Relaxed crystal structures

PdF4 (R-3), relaxed in r2SCAN:
{"group": "R-3", "cell": {"a": 10.986, "c": 5.454}, "sites": [["Pd", "9e", 0.5, 0, 0], ["F", "18f", 0.21, 0.0265, 0.8835], ["F", "18f", 0.9674, 0.1974, 0.396]]}

PdF4 (P41212), relaxed in r2SCAN:
{"group": "P4_12_12", "cell": {"a": 5.374, "c": 9.259}, "sites": [["Pd", "4a", 0.1453, 0.1453, 0], ["F", "8b", 0.0969, 0.8527, 0.9003], ["F", "8b", 0.4823, 0.1715, 0.9032]]}

PdF4 (I-4), relaxed in r2SCAN:
{"group": "I-4", "cell": {"a": 10.249, "c": 5.378}, "sites": [["Pd", "8g", 0.1263, 0.216, 0.9369], ["F", "8g", 0.079, 0.3885, 0.9666], ["F", "8g", 0.0335, 0.1971, 0.6454], ["F", "8g", 0.1683, 0.0254, 0.87], ["F", "8g", 0.2133, 0.2324, 0.2732]]}

PdF4 (Pna21), relaxed in r2SCAN:
{"group": "Pna2_1", "cell": {"a": 5.511, "b": 9.128, "c": 4.933}, "sites": [["Pd", "4a", 0.1155, 0.8761, 0], ["F", "4a", 0.1307, 0.9989, 0.658], ["F", "4a", 0.8614, 0.7458, 0.8285], ["F", "4a", 0.1212, 0.7595, 0.3055], ["F", "4a", 0.3515, 0.9985, 0.1387]]}

PdF4 (I41/a), relaxed in r2SCAN:
{"group": "I4_1/a", "origin": 2, "cell": {"a": 9.427, "c": 5.556}, "sites": [["Pd", "8c", 0, 0, 0], ["F", "16f", 0.1034, 0.1018, 0.2539], ["F", "16f", 0.9001, 0.8958, 0.2332]]}

PtF4 (I41/a), no spin, relaxed in r2SCAN:
{"group": "I4_1/a", "origin": 2, "cell": {"a": 9.514, "c": 5.492}, "sites": [["Pt", "8c", 0, 0, 0], ["F", "16f", 0.1053, 0.0996, 0.2585], ["F", "16f", 0.8938, 0.8885, 0.2231]]}

PdF4 (R3), relaxed in r2SCAN:
{"group": "R3", "cell": {"a": 10.508, "c": 7.416}, "sites": [["Pd", "9b", 0.2184, 0.0471, 0], ["F", "9b", 0.0304, 0.8629, 0.0853], ["F", "9b", 0.2926, 0.0372, 0.2524], ["F", "9b", 0.3867, 0.2187, 0.9409], ["F", "9b", 0.1597, 0.0603, 0.7717]]}
